Relaxed point defects in PbDy2Te4 (Pnma)

Each is one defect in a periodic cell, named by the atoms that it adds and removes. Nearby atoms may have rearranged, and its site needn't be the most stable one. Unless it was free, the lattice is the bulk crystal's, which may come from another functional.

One interstitial Pb atom (Dy24Pb13Te48, charge +4), loosely relaxed in r2SCAN+rVV10:
85
Lattice="0 -13.0458 0 -13.7978 0 0 0 0 -15.7645" pbc="T T T"
Te -5.126 -11.738 -15.149
Te -5.334 -7.429 -15.032
Te -5.172 -4.456 -14.869
Te -1.322 -11.942 -14.567
Te -1.379 -7.591 -14.575
Te -1.396 -3.186 -14.56
Dy -8.216 -11.91 -14.451
Dy -8.383 -7.676 -14.484
Dy -8.382 -3.577 -14.358
Pb -5.481 -1.551 -14.28
Dy -12.975 -1.066 -13.998
Dy -13.024 -9.774 -13.934
Dy -13.082 -5.401 -13.946
Te -10.994 -11.957 -13.09
Te -11.098 -7.576 -13.064
Te -11.074 -3.251 -13.032
Pb -3.138 -9.667 -12.789
Pb -2.807 -0.918 -12.654
Pb -2.98 -5.477 -12.647
Te -7.473 -9.773 -12.487
Te -7.568 -1.189 -12.39
Te -7.652 -5.605 -12.337
Te -0.542 -9.79 -11.203
Te -0.368 -5.405 -11.119
Te -0.354 -1.082 -11.117
Pb -10.125 -9.758 -10.775
Pb -10.282 -5.436 -10.641
Te -4.085 -11.952 -10.516
Te -4.081 -3.246 -10.546
Te -4.075 -7.598 -10.448
Pb -10.544 -1.038 -10.379
Dy -6.147 -9.776 -9.779
Dy -6.154 -5.412 -9.72
Dy -6.092 -1.101 -9.676
Te -8.236 -11.985 -9.201
Dy -1.287 -11.927 -9.155
Dy -1.223 -7.598 -9.191
Te -8.236 -7.617 -9.139
Dy -1.294 -3.269 -9.149
Te -8.24 -3.232 -9.092
Te -12.056 -11.933 -8.566
Te -12.027 -7.605 -8.556
Te -12.06 -3.221 -8.538
Te -1.745 -9.762 -7.122
Te -1.746 -5.436 -7.122
Te -1.77 -1.068 -7.13
Te -5.622 -9.773 -6.839
Te -5.61 -5.421 -6.751
Te -5.611 -1.042 -6.73
Dy -12.534 -9.73 -6.5
Dy -12.528 -5.445 -6.49
Dy -12.559 -1.059 -6.463
Dy -7.759 -11.931 -6.234
Dy -7.751 -7.594 -6.209
Dy -7.703 -3.232 -6.123
Te -9.716 -9.771 -5.256
Pb -3.633 -11.893 -5.175
Te -9.695 -5.414 -5.233
Te -9.711 -1.063 -5.241
Pb -3.583 -7.589 -5.119
Pb -3.608 -3.293 -5.11
Te -13.261 -11.907 -4.508
Te -13.268 -7.589 -4.498
Te -13.266 -3.261 -4.503
Te -6.366 -7.729 -3.569
Te -6.386 -11.747 -3.526
Te -6.29 -3.106 -3.429
Pb -10.635 -11.921 -2.954
Pb -10.612 -7.614 -2.888
Pb -10.64 -3.299 -2.911
Te -2.825 -9.786 -2.659
Te -2.867 -5.422 -2.686
Te -2.733 -1.064 -2.723
Dy -0.765 -11.934 -1.802
Dy -0.848 -7.601 -1.813
Dy -5.849 -5.504 -1.785
Dy -0.797 -3.261 -1.792
Dy -5.55 -0.753 -1.75
Dy -5.68 -9.645 -1.463
Te -12.514 -9.756 -1.153
Te -12.55 -5.436 -1.161
Te -12.41 -1.086 -1.175
Te -8.675 -9.832 -0.789
Te -8.759 -5.499 -0.831
Te -8.26 -1.279 -0.551

One interstitial Pb atom (Dy24Pb13Te48, charge +2), relaxed in r2SCAN+rVV10:
85
Lattice="0 -13.0458 0 -13.7978 0 0 0 0 -15.7645" pbc="T T T"
Pb -3.123 -1.095 -15.499
Te -5.283 -11.953 -15.117
Te -5.129 -7.62 -15.066
Te -5.279 -3.283 -15.1
Te -1.22 -11.845 -14.591
Te -1.312 -7.607 -14.58
Te -1.21 -3.372 -14.594
Dy -8.118 -7.616 -14.462
Dy -8.256 -11.942 -14.414
Dy -8.255 -3.279 -14.407
Dy -12.995 -1.086 -13.969
Dy -12.935 -9.714 -13.932
Dy -12.928 -5.512 -13.926
Te -11.031 -11.963 -13.062
Te -10.923 -7.616 -13.081
Te -11.031 -3.259 -13.059
Pb -3.193 -9.713 -12.904
Pb -3.213 -5.46 -12.9
Te -7.483 -9.797 -12.42
Te -7.487 -5.432 -12.424
Te -7.457 -1.083 -12.417
Pb -3.305 -1.05 -12.279
Te -0.57 -9.8 -11.254
Te -0.585 -5.427 -11.26
Te -0.52 -1.089 -11.205
Pb -10.145 -9.801 -10.697
Pb -10.156 -5.426 -10.686
Pb -10.085 -1.087 -10.705
Te -4.096 -7.609 -10.543
Te -4.082 -3.295 -10.365
Te -4.079 -11.923 -10.317
Dy -6.175 -9.749 -9.738
Dy -6.169 -5.47 -9.743
Dy -6.18 -1.09 -9.684
Dy -1.185 -11.951 -9.168
Dy -1.249 -7.613 -9.237
Dy -1.196 -3.276 -9.173
Te -8.225 -11.945 -9.069
Te -8.228 -3.276 -9.073
Te -8.24 -7.605 -9.046
Te -12.009 -11.949 -8.585
Te -12.056 -7.61 -8.634
Te -12.017 -3.273 -8.594
Te -1.732 -9.761 -7.151
Te -1.727 -5.457 -7.149
Te -1.718 -1.09 -7.135
Te -5.587 -9.783 -6.763
Te -5.586 -5.446 -6.767
Te -5.59 -1.096 -6.732
Dy -12.521 -9.761 -6.543
Dy -12.519 -5.457 -6.545
Dy -12.497 -1.089 -6.54
Dy -7.701 -11.963 -6.09
Dy -7.685 -7.613 -6.062
Dy -7.7 -3.262 -6.092
Pb -3.672 -11.885 -5.197
Te -9.696 -9.785 -5.249
Te -9.695 -5.443 -5.247
Pb -3.673 -3.359 -5.19
Te -9.686 -1.092 -5.214
Pb -3.64 -7.618 -5.064
Te -13.207 -11.951 -4.544
Te -13.204 -7.609 -4.509
Te -13.203 -3.27 -4.541
Te -6.314 -11.903 -3.439
Te -6.312 -7.615 -3.414
Te -6.316 -3.336 -3.437
Pb -10.566 -11.924 -2.88
Pb -10.56 -3.31 -2.879
Pb -10.552 -7.614 -2.833
Te -2.788 -1.096 -2.771
Te -2.805 -9.797 -2.689
Te -2.804 -5.438 -2.686
Dy -0.73 -11.903 -1.882
Dy -0.724 -3.336 -1.879
Dy -0.801 -7.62 -1.844
Dy -5.996 -1.094 -1.509
Dy -5.648 -9.754 -1.393
Dy -5.646 -5.48 -1.386
Te -12.463 -9.762 -1.171
Te -12.461 -5.483 -1.167
Te -12.551 -1.095 -1.192
Te -8.642 -9.784 -0.749
Te -8.642 -5.442 -0.739
Te -8.823 -1.091 -0.684

One interstitial Pb atom (Dy24Pb13Te48, charge +1, atomic moments summing to 0.6 μB), relaxed in r2SCAN+rVV10:
85
Lattice="0 -13.0458 0 -13.7978 0 0 0 0 -15.7645" pbc="T T T"
Pb -3.062 -1.092 -15.27
Te -5.259 -11.917 -15.101
Te -5.107 -7.617 -15.074
Te -5.257 -3.313 -15.083
Te -1.184 -11.79 -14.63
Te -1.279 -7.605 -14.577
Te -1.18 -3.427 -14.633
Dy -8.086 -7.614 -14.46
Dy -8.236 -11.947 -14.439
Dy -8.238 -3.264 -14.438
Dy -12.897 -9.707 -13.949
Dy -12.889 -5.512 -13.947
Dy -13.038 -1.086 -13.938
Te -11.02 -11.986 -13.078
Te -10.893 -7.613 -13.08
Te -11.02 -3.234 -13.074
Pb -3.166 -9.76 -12.862
Pb -3.176 -5.458 -12.852
Te -7.49 -9.807 -12.418
Te -7.489 -5.413 -12.429
Te -7.45 -1.082 -12.421
Pb -3.742 -1.087 -12.24
Te -0.53 -9.785 -11.261
Te -0.533 -5.443 -11.264
Te -0.789 -1.093 -11.315
Pb -10.144 -9.819 -10.696
Pb -10.139 -5.399 -10.694
Pb -10.058 -1.079 -10.677
Te -4.104 -7.616 -10.546
Te -4.079 -11.781 -10.246
Te -4.076 -3.446 -10.238
Dy -6.208 -9.729 -9.716
Dy -6.208 -5.495 -9.726
Dy -6.069 -1.092 -9.731
Dy -1.186 -11.96 -9.211
Dy -1.26 -7.611 -9.236
Dy -1.178 -3.271 -9.207
Te -8.204 -11.987 -9.07
Te -8.204 -3.235 -9.074
Te -8.301 -7.609 -9.038
Te -12.018 -11.961 -8.613
Te -12.065 -7.611 -8.633
Te -12.012 -3.264 -8.608
Te -1.733 -9.776 -7.17
Te -1.727 -5.449 -7.161
Te -1.702 -1.09 -7.161
Te -5.606 -5.465 -6.755
Te -5.609 -9.773 -6.749
Te -5.584 -1.095 -6.736
Dy -12.537 -9.769 -6.561
Dy -12.533 -5.454 -6.555
Dy -12.501 -1.088 -6.551
Dy -7.697 -11.954 -6.083
Dy -7.696 -7.612 -6.069
Dy -7.694 -3.269 -6.087
Te -9.709 -9.791 -5.259
Te -9.705 -5.432 -5.253
Pb -3.664 -11.967 -5.17
Pb -3.682 -3.275 -5.165
Te -9.685 -1.092 -5.23
Pb -3.661 -7.618 -5.079
Te -13.202 -11.955 -4.549
Te -13.221 -7.613 -4.524
Te -13.197 -3.264 -4.546
Te -6.309 -11.923 -3.429
Te -6.319 -7.614 -3.413
Te -6.317 -3.316 -3.424
Pb -10.562 -11.93 -2.882
Pb -10.561 -3.298 -2.875
Pb -10.59 -7.613 -2.849
Te -2.821 -1.087 -2.789
Te -2.798 -9.793 -2.695
Te -2.8 -5.436 -2.693
Dy -0.744 -11.92 -1.887
Dy -0.744 -3.309 -1.886
Dy -0.807 -7.615 -1.84
Dy -5.832 -1.093 -1.472
Dy -5.636 -9.751 -1.402
Dy -5.636 -5.479 -1.394
Te -12.456 -9.758 -1.2
Te -12.454 -5.476 -1.199
Te -12.54 -1.095 -1.168
Te -8.632 -9.78 -0.75
Te -8.633 -5.442 -0.739
Te -8.739 -1.086 -0.731

Te in place of one Dy atom (Dy23Pb12Te49, charge -1), relaxed in r2SCAN+rVV10:
84
Lattice="0 -13.0458 0 -13.7978 0 0 0 0 -15.7645" pbc="T T T"
Te -5.12 -11.965 -15.057
Te -5.175 -7.586 -15.022
Te -5.181 -3.306 -15.014
Te -1.284 -11.958 -14.624
Te -1.336 -7.609 -14.576
Te -1.336 -3.257 -14.576
Dy -8.103 -11.958 -14.415
Dy -8.194 -7.602 -14.439
Dy -8.199 -3.279 -14.433
Dy -13 -5.437 -13.966
Dy -13.009 -9.78 -13.921
Dy -13.007 -1.099 -13.922
Te -10.963 -11.96 -13.151
Te -11.003 -7.608 -13.127
Te -11.005 -3.27 -13.121
Pb -3.226 -9.779 -12.923
Pb -3.193 -5.428 -12.924
Pb -3.216 -1.08 -12.912
Te -7.433 -9.765 -12.421
Te -7.511 -5.44 -12.424
Te -7.428 -1.107 -12.425
Te -0.586 -9.782 -11.26
Te -0.552 -5.435 -11.264
Te -0.58 -1.091 -11.256
Pb -10.164 -5.445 -10.745
Pb -9.968 -9.935 -10.636
Pb -9.963 -0.943 -10.642
Te -4.077 -11.959 -10.521
Te -4.085 -7.63 -10.547
Te -4.08 -3.247 -10.54
Dy -6.104 -5.439 -9.769
Dy -6.124 -9.817 -9.681
Dy -6.12 -1.061 -9.686
Dy -1.224 -11.957 -9.256
Dy -1.238 -7.594 -9.244
Dy -1.234 -3.276 -9.24
Te -8.192 -7.59 -9.079
Te -8.191 -3.277 -9.082
Te -8.205 -11.959 -8.922
Te -12.051 -11.956 -8.565
Te -12.054 -7.623 -8.606
Te -12.046 -3.247 -8.603
Te -1.757 -9.785 -7.205
Te -1.71 -5.435 -7.197
Te -1.747 -1.08 -7.203
Te -5.474 -5.433 -6.803
Te -5.61 -9.775 -6.711
Te -5.595 -1.113 -6.718
Dy -12.518 -5.433 -6.555
Dy -12.614 -9.776 -6.535
Dy -12.602 -1.089 -6.535
Dy -7.553 -7.539 -6.108
Dy -7.559 -3.324 -6.113
Pb -3.753 -11.967 -5.41
Te -9.801 -9.383 -5.378
Te -9.784 -1.464 -5.351
Te -9.678 -5.427 -5.258
Pb -3.704 -7.724 -5.171
Pb -3.701 -3.15 -5.157
Te -8.497 -11.941 -4.82
Te -13.007 -11.958 -4.457
Te -13.308 -7.578 -4.52
Te -13.3 -3.286 -4.521
Te -6.303 -7.629 -3.381
Te -6.301 -3.262 -3.38
Te -6.054 -11.984 -3.345
Pb -10.669 -7.6 -2.891
Pb -10.659 -3.279 -2.873
Te -2.804 -9.819 -2.716
Te -2.861 -5.442 -2.658
Te -2.808 -1.056 -2.706
Pb -10.52 -11.969 -2.358
Dy -0.783 -11.957 -1.879
Dy -0.894 -7.59 -1.823
Dy -0.892 -3.29 -1.83
Dy -5.664 -5.446 -1.356
Dy -5.575 -9.738 -1.307
Dy -5.579 -1.161 -1.3
Te -12.573 -5.442 -1.178
Te -12.547 -9.723 -1.139
Te -12.561 -1.166 -1.138
Te -8.597 -9.799 -0.762
Te -8.599 -1.081 -0.754
Te -8.665 -5.437 -0.739

Te in place of one Dy atom (Dy23Pb12Te49, charge -3), relaxed in r2SCAN+rVV10:
84
Lattice="0 -13.0458 0 -13.7978 0 0 0 0 -15.7645" pbc="T T T"
Te -5.153 -11.942 -15.005
Te -5.191 -7.639 -15.036
Te -5.193 -3.238 -15.025
Te -1.337 -11.931 -14.608
Te -1.387 -7.603 -14.546
Te -1.397 -3.215 -14.52
Dy -8.141 -11.938 -14.415
Dy -8.167 -7.59 -14.442
Dy -8.173 -3.248 -14.421
Dy -13.063 -9.749 -13.984
Dy -13.071 -1.072 -13.952
Dy -13.104 -5.401 -13.924
Te -11.025 -11.927 -13.189
Te -11.047 -7.54 -13.214
Te -11.037 -3.256 -13.153
Pb -3.255 -9.738 -12.908
Pb -3.333 -5.362 -12.875
Pb -3.31 -1.049 -12.826
Te -7.525 -9.725 -12.397
Te -7.492 -5.422 -12.388
Te -7.445 -1.087 -12.392
Te -0.58 -9.778 -11.249
Te -0.646 -5.424 -11.231
Te -0.606 -1.052 -11.246
Pb -10.288 -9.707 -10.835
Pb -10.095 -0.99 -10.818
Pb -10.138 -5.395 -10.732
Te -4.114 -7.585 -10.516
Te -4.117 -3.212 -10.489
Te -4.108 -11.924 -10.429
Dy -6.141 -9.739 -9.664
Dy -6.144 -5.403 -9.668
Dy -6.213 -0.985 -9.563
Te -8.449 -11.75 -9.379
Dy -1.208 -11.938 -9.179
Dy -1.246 -7.621 -9.197
Dy -1.237 -3.225 -9.201
Te -8.252 -3.261 -9.062
Te -8.236 -7.567 -9.042
Te -12.062 -7.586 -8.585
Te -12.043 -3.265 -8.594
Te -12.038 -11.95 -8.545
Te -1.752 -5.425 -7.187
Te -1.706 -9.776 -7.134
Te -1.565 -1.055 -7.149
Te -7.267 -12.971 -7.002
Te -5.526 -9.679 -6.708
Te -5.61 -5.394 -6.703
Te -4.909 -1.505 -6.725
Dy -12.502 -9.767 -6.486
Dy -12.531 -5.415 -6.52
Dy -12.451 -1.103 -6.472
Dy -7.65 -7.583 -6.057
Dy -7.574 -2.963 -6.105
Te -9.671 -9.732 -5.294
Te -9.665 -5.35 -5.306
Pb -3.743 -7.672 -5.189
Pb -3.946 -11.97 -5.006
Te -9.824 -1.293 -4.942
Pb -3.477 -3.488 -4.761
Te -13.056 -11.948 -4.458
Te -13.284 -7.571 -4.509
Te -13.368 -3.304 -4.491
Te -6.467 -11.98 -3.368
Te -6.309 -7.6 -3.354
Te -6.249 -3.267 -3.364
Pb -10.14 -11.898 -3.098
Pb -10.536 -7.649 -3.122
Pb -10.702 -3.312 -2.853
Te -2.796 -9.833 -2.655
Te -2.791 -1.088 -2.588
Te -2.816 -5.504 -2.364
Dy -0.711 -11.972 -1.833
Dy -0.784 -7.681 -1.763
Dy -0.787 -3.286 -1.728
Dy -5.648 -9.84 -1.387
Dy -5.658 -1.039 -1.36
Dy -5.704 -5.43 -1.3
Te -12.466 -9.786 -1.158
Te -12.57 -5.498 -1.095
Te -12.494 -1.126 -1.129
Te -8.642 -9.767 -0.704
Te -8.677 -5.422 -0.699
Te -8.656 -1.076 -0.682

Te in place of one Dy atom (Dy23Pb12Te49, charge -5), loosely relaxed in r2SCAN+rVV10:
84
Lattice="0 -13.0458 0 -13.7978 0 0 0 0 -15.7645" pbc="T T T"
Te -5.146 -11.919 -15.055
Te -5.159 -7.584 -15.07
Te -5.178 -3.218 -15.06
Te -1.337 -11.92 -14.554
Te -1.356 -7.586 -14.522
Te -1.372 -3.236 -14.527
Dy -8.132 -11.938 -14.421
Dy -8.125 -7.543 -14.414
Dy -8.162 -3.212 -14.426
Dy -13.044 -9.739 -13.86
Dy -13.043 -1.075 -13.941
Dy -13.037 -5.401 -13.786
Te -10.989 -11.933 -13.123
Te -10.992 -7.57 -13.103
Te -11.005 -3.232 -13.066
Pb -3.253 -9.709 -12.978
Pb -3.235 -1.098 -12.957
Pb -3.213 -5.409 -12.928
Te -7.394 -9.715 -12.449
Te -7.493 -5.379 -12.365
Te -7.404 -1.078 -12.434
Te -0.669 -9.815 -11.234
Te -0.618 -5.446 -11.163
Te -0.651 -1.064 -11.249
Pb -9.995 -9.863 -10.718
Pb -10.009 -0.948 -10.686
Te -4.058 -11.93 -10.553
Pb -10.132 -5.395 -10.575
Te -4.059 -7.57 -10.527
Te -4.061 -3.247 -10.522
Dy -6.046 -9.774 -9.715
Dy -6.086 -5.406 -9.699
Dy -6.051 -1.026 -9.711
Te -8.062 -11.901 -9.269
Dy -1.214 -3.196 -9.167
Dy -1.309 -11.971 -9.117
Dy -1.202 -7.703 -9.149
Te -8.142 -7.61 -9.067
Te -8.155 -3.178 -9.083
Te -12.191 -11.982 -8.888
Te -12.032 -7.687 -8.605
Te -12.043 -3.248 -8.596
Te -1.778 -5.463 -7.229
Te -1.543 -1.082 -7.05
Te -1.497 -9.82 -7.029
Te -5.432 -9.688 -6.77
Te -5.511 -1.105 -6.754
Te -5.535 -5.357 -6.724
Dy -12.604 -5.49 -6.559
Dy -12.119 -9.998 -6.476
Te -9.772 -12.172 -6.362
Dy -12.177 -1.003 -6.437
Dy -7.513 -7.6 -6.063
Dy -7.645 -3.161 -6.059
Te -9.624 -5.434 -6.031
Pb -4.062 -11.932 -5.087
Pb -3.518 -7.691 -5.131
Pb -3.61 -3.134 -5.136
Te -9.686 -9.116 -4.788
Te -13.355 -3.337 -4.565
Te -13.23 -7.628 -4.476
Te -9.827 -1.833 -4.509
Te -13.123 -11.961 -4.411
Pb -10.035 -11.932 -3.409
Te -6.538 -11.924 -3.39
Te -6.173 -7.561 -3.386
Te -6.218 -3.252 -3.394
Pb -10.679 -4.388 -3.334
Te -2.815 -9.824 -2.615
Te -2.786 -5.419 -2.591
Te -2.842 -1.061 -2.614
Pb -10.726 -7.652 -2.407
Dy -0.747 -12.023 -1.794
Dy -0.829 -7.628 -1.813
Dy -0.793 -3.21 -1.804
Dy -5.678 -9.802 -1.401
Dy -5.732 -1.01 -1.386
Dy -5.603 -5.394 -1.348
Te -12.567 -9.816 -1.05
Te -12.522 -1.131 -1.1
Te -12.704 -5.415 -0.951
Te -8.656 -9.721 -0.651
Te -8.602 -5.385 -0.712
Te -8.683 -1.059 -0.646

Te in place of one Dy atom (Dy23Pb12Te49, charge -2, atomic moments summing to 0.6 μB), relaxed in r2SCAN+rVV10:
84
Lattice="0 -13.0458 0 -13.7978 0 0 0 0 -15.7645" pbc="T T T"
Te -5.157 -11.941 -15.004
Te -5.188 -7.636 -15.033
Te -5.184 -3.239 -15.033
Te -1.336 -11.933 -14.613
Te -1.376 -7.597 -14.561
Te -1.381 -3.217 -14.526
Dy -8.146 -11.95 -14.417
Dy -8.157 -7.603 -14.43
Dy -8.168 -3.262 -14.435
Dy -13.063 -9.759 -13.983
Dy -13.096 -5.405 -13.914
Dy -13.062 -1.066 -13.946
Te -11.019 -11.926 -13.157
Te -11.035 -7.563 -13.174
Te -11.026 -3.253 -13.139
Pb -3.235 -9.745 -12.922
Pb -3.318 -5.35 -12.91
Pb -3.3 -1.042 -12.847
Te -7.539 -9.757 -12.361
Te -7.498 -5.428 -12.388
Te -7.442 -1.106 -12.406
Te -0.569 -9.782 -11.244
Te -0.641 -5.431 -11.238
Te -0.604 -1.06 -11.244
Pb -10.316 -9.664 -10.808
Pb -10.112 -1.042 -10.833
Pb -10.143 -5.409 -10.724
Te -4.084 -7.554 -10.544
Te -4.127 -3.205 -10.496
Te -4.102 -11.938 -10.44
Dy -6.06 -9.688 -9.679
Dy -6.14 -5.404 -9.682
Dy -6.226 -1.011 -9.596
Te -8.307 -11.764 -9.385
Dy -1.209 -11.945 -9.186
Dy -1.241 -7.62 -9.195
Dy -1.245 -3.242 -9.216
Te -8.251 -3.266 -9.067
Te -8.223 -7.577 -9.048
Te -12.054 -7.587 -8.589
Te -12.05 -3.255 -8.604
Te -12.019 -11.967 -8.548
Te -1.749 -5.426 -7.182
Te -1.632 -1.081 -7.15
Te -1.702 -9.783 -7.14
Te -7.492 -13.002 -6.876
Te -4.992 -1.294 -6.759
Te -5.555 -9.716 -6.711
Te -5.595 -5.374 -6.711
Dy -12.492 -9.771 -6.489
Dy -12.529 -5.41 -6.527
Dy -12.488 -1.112 -6.477
Dy -7.645 -7.586 -6.058
Dy -7.609 -3.032 -6.1
Te -9.665 -9.741 -5.288
Te -9.663 -5.358 -5.303
Pb -3.748 -7.688 -5.195
Pb -3.887 -11.88 -4.95
Te -9.854 -1.319 -4.918
Pb -3.487 -3.448 -4.783
Te -13.073 -11.95 -4.47
Te -13.27 -7.569 -4.517
Te -13.351 -3.311 -4.485
Te -6.448 -11.976 -3.371
Te -6.309 -7.598 -3.359
Te -6.256 -3.258 -3.377
Pb -10.182 -11.896 -3.073
Pb -10.535 -7.671 -3.105
Pb -10.691 -3.345 -2.796
Te -2.796 -9.806 -2.624
Te -2.787 -1.081 -2.596
Te -2.811 -5.476 -2.44
Dy -0.707 -11.969 -1.837
Dy -0.769 -7.663 -1.779
Dy -0.78 -3.271 -1.733
Dy -5.66 -9.838 -1.382
Dy -5.652 -1.037 -1.363
Dy -5.692 -5.428 -1.308
Te -12.461 -9.782 -1.159
Te -12.562 -5.489 -1.085
Te -12.484 -1.118 -1.125
Te -8.65 -9.773 -0.694
Te -8.674 -5.444 -0.7
Te -8.654 -1.082 -0.688

Te in place of one Pb atom (Dy24Pb11Te49, charge +2), relaxed in r2SCAN+rVV10:
84
Lattice="0 -13.0458 0 -13.7978 0 0 0 0 -15.7645" pbc="T T T"
Te -5.127 -11.958 -15.021
Te -5.146 -7.573 -14.998
Te -5.14 -3.309 -14.992
Te -1.293 -11.961 -14.627
Te -1.306 -7.628 -14.63
Te -1.295 -3.258 -14.624
Dy -8.139 -11.96 -14.449
Dy -8.166 -7.581 -14.434
Dy -8.146 -3.277 -14.421
Dy -13.013 -5.446 -13.952
Dy -12.999 -9.799 -13.934
Dy -13.002 -1.081 -13.927
Te -10.964 -11.962 -13.108
Te -10.989 -7.612 -13.126
Te -10.981 -3.274 -13.127
Pb -3.159 -9.766 -12.935
Pb -3.182 -5.437 -12.919
Pb -3.157 -1.111 -12.947
Te -7.492 -9.763 -12.43
Te -7.488 -1.091 -12.414
Te -7.533 -5.446 -12.334
Te -0.525 -5.45 -11.251
Te -0.539 -9.813 -11.249
Te -0.541 -1.087 -11.247
Pb -10.276 -5.415 -10.793
Pb -10.127 -9.814 -10.694
Pb -10.137 -1.08 -10.701
Te -4.03 -11.999 -10.564
Te -4.054 -7.611 -10.543
Te -4.07 -3.291 -10.538
Dy -6.035 -9.85 -9.867
Dy -6.07 -1.093 -9.799
Dy -6.103 -5.457 -9.678
Dy -1.236 -11.972 -9.2
Dy -1.213 -7.637 -9.239
Dy -1.233 -3.261 -9.242
Te -8.192 -11.967 -9.13
Te -8.027 -7.756 -8.878
Te -8.109 -3.21 -8.943
Te -12.026 -11.966 -8.594
Te -11.99 -7.619 -8.6
Te -12.01 -3.274 -8.614
Te -1.776 -9.783 -7.159
Te -1.725 -5.447 -7.185
Te -1.759 -1.109 -7.174
Te -5.652 -9.823 -6.736
Te -5.576 -5.416 -6.671
Te -5.601 -0.967 -6.707
Dy -12.53 -5.439 -6.556
Dy -12.572 -1.104 -6.554
Dy -12.564 -9.787 -6.545
Dy -7.92 -11.959 -6.147
Dy -7.718 -7.53 -5.878
Dy -7.687 -3.262 -5.94
Te -9.736 -9.749 -5.19
Te -9.721 -5.398 -5.176
Te -9.741 -1.108 -5.188
Te -4.202 -11.795 -5.113
Pb -3.546 -7.46 -5.102
Pb -3.586 -3.259 -5.075
Te -13.239 -11.966 -4.537
Te -13.244 -7.606 -4.529
Te -13.233 -3.274 -4.525
Te -6.398 -11.969 -3.36
Te -6.215 -7.645 -3.346
Te -6.234 -3.233 -3.349
Pb -10.67 -11.957 -2.832
Te -2.867 -9.881 -2.797
Pb -10.653 -7.607 -2.767
Pb -10.632 -3.273 -2.771
Te -2.821 -5.43 -2.675
Te -2.83 -1.037 -2.74
Dy -0.794 -11.982 -1.86
Dy -0.825 -7.625 -1.865
Dy -0.821 -3.227 -1.862
Dy -5.657 -5.438 -1.331
Te -12.516 -9.789 -1.179
Dy -5.596 -9.739 -1.243
Te -12.544 -5.454 -1.189
Te -12.486 -1.104 -1.163
Dy -5.55 -1.146 -1.248
Te -8.603 -9.785 -0.765
Te -8.566 -1.072 -0.778
Te -8.657 -5.422 -0.736

Te in place of one Pb atom (Dy24Pb11Te49, charge +1, atomic moments summing to 0.6 μB), loosely relaxed in r2SCAN+rVV10:
84
Lattice="0 -13.0458 0 -13.7978 0 0 0 0 -15.7645" pbc="T T T"
Te -5.154 -11.992 -15.035
Te -5.175 -7.577 -14.998
Te -5.132 -3.289 -15.045
Te -1.308 -11.986 -14.599
Te -1.313 -7.641 -14.584
Te -1.291 -3.294 -14.596
Dy -8.163 -11.993 -14.476
Dy -8.197 -7.589 -14.465
Dy -8.124 -3.287 -14.442
Dy -13.005 -9.817 -13.911
Dy -13.011 -5.477 -13.929
Dy -13.017 -1.104 -13.914
Te -10.98 -11.985 -13.109
Te -11.002 -7.644 -13.113
Te -10.973 -3.293 -13.143
Pb -3.167 -9.832 -12.949
Pb -3.204 -5.467 -12.917
Pb -3.192 -1.158 -12.943
Te -7.542 -9.782 -12.468
Te -7.528 -5.476 -12.37
Te -7.493 -1.106 -12.423
Te -0.575 -9.825 -11.225
Te -0.553 -5.452 -11.239
Te -0.567 -1.127 -11.243
Pb -10.234 -5.338 -10.777
Pb -10.134 -9.815 -10.673
Pb -10.118 -1.096 -10.725
Te -4.057 -12.076 -10.556
Te -4.075 -7.656 -10.562
Te -4.102 -3.337 -10.533
Dy -6.056 -9.923 -9.955
Dy -6.125 -5.524 -9.69
Dy -6.132 -1.19 -9.74
Dy -1.247 -12.014 -9.202
Dy -1.241 -7.62 -9.23
Dy -1.271 -3.274 -9.211
Te -8.209 -12.01 -9.118
Te -8.239 -3.346 -9.06
Te -8.045 -7.831 -8.894
Te -12.047 -11.967 -8.59
Te -12.026 -7.634 -8.588
Te -12.059 -3.287 -8.61
Te -1.78 -9.801 -7.154
Te -1.752 -5.456 -7.161
Te -1.752 -1.107 -7.161
Te -5.744 -9.701 -6.869
Te -5.645 -1.084 -6.76
Te -5.588 -5.424 -6.692
Dy -12.533 -9.801 -6.52
Dy -12.563 -5.444 -6.543
Dy -12.57 -1.11 -6.55
Dy -7.776 -12.015 -6.128
Dy -7.685 -3.248 -6.066
Dy -7.749 -7.485 -5.892
Te -4.02 -11.21 -5.189
Te -9.702 -9.781 -5.208
Te -9.751 -5.376 -5.182
Te -9.724 -1.091 -5.222
Pb -3.68 -3.053 -5.066
Pb -3.51 -7.38 -4.962
Te -13.235 -11.97 -4.52
Te -13.248 -7.621 -4.513
Te -13.209 -3.266 -4.505
Te -6.224 -11.884 -3.457
Te -6.21 -7.661 -3.364
Te -6.303 -3.255 -3.379
Pb -10.629 -11.931 -2.843
Pb -10.628 -7.607 -2.793
Pb -10.572 -3.224 -2.799
Te -2.774 -1.051 -2.676
Te -2.786 -5.402 -2.627
Te -2.777 -9.736 -2.462
Dy -0.776 -11.97 -1.834
Dy -0.738 -7.568 -1.794
Dy -0.783 -3.21 -1.831
Dy -5.633 -5.444 -1.354
Dy -5.542 -1.129 -1.344
Dy -5.63 -9.755 -1.233
Te -12.473 -9.79 -1.143
Te -12.469 -5.409 -1.147
Te -12.458 -1.082 -1.132
Te -8.626 -9.794 -0.766
Te -8.638 -5.427 -0.764
Te -8.561 -1.088 -0.801
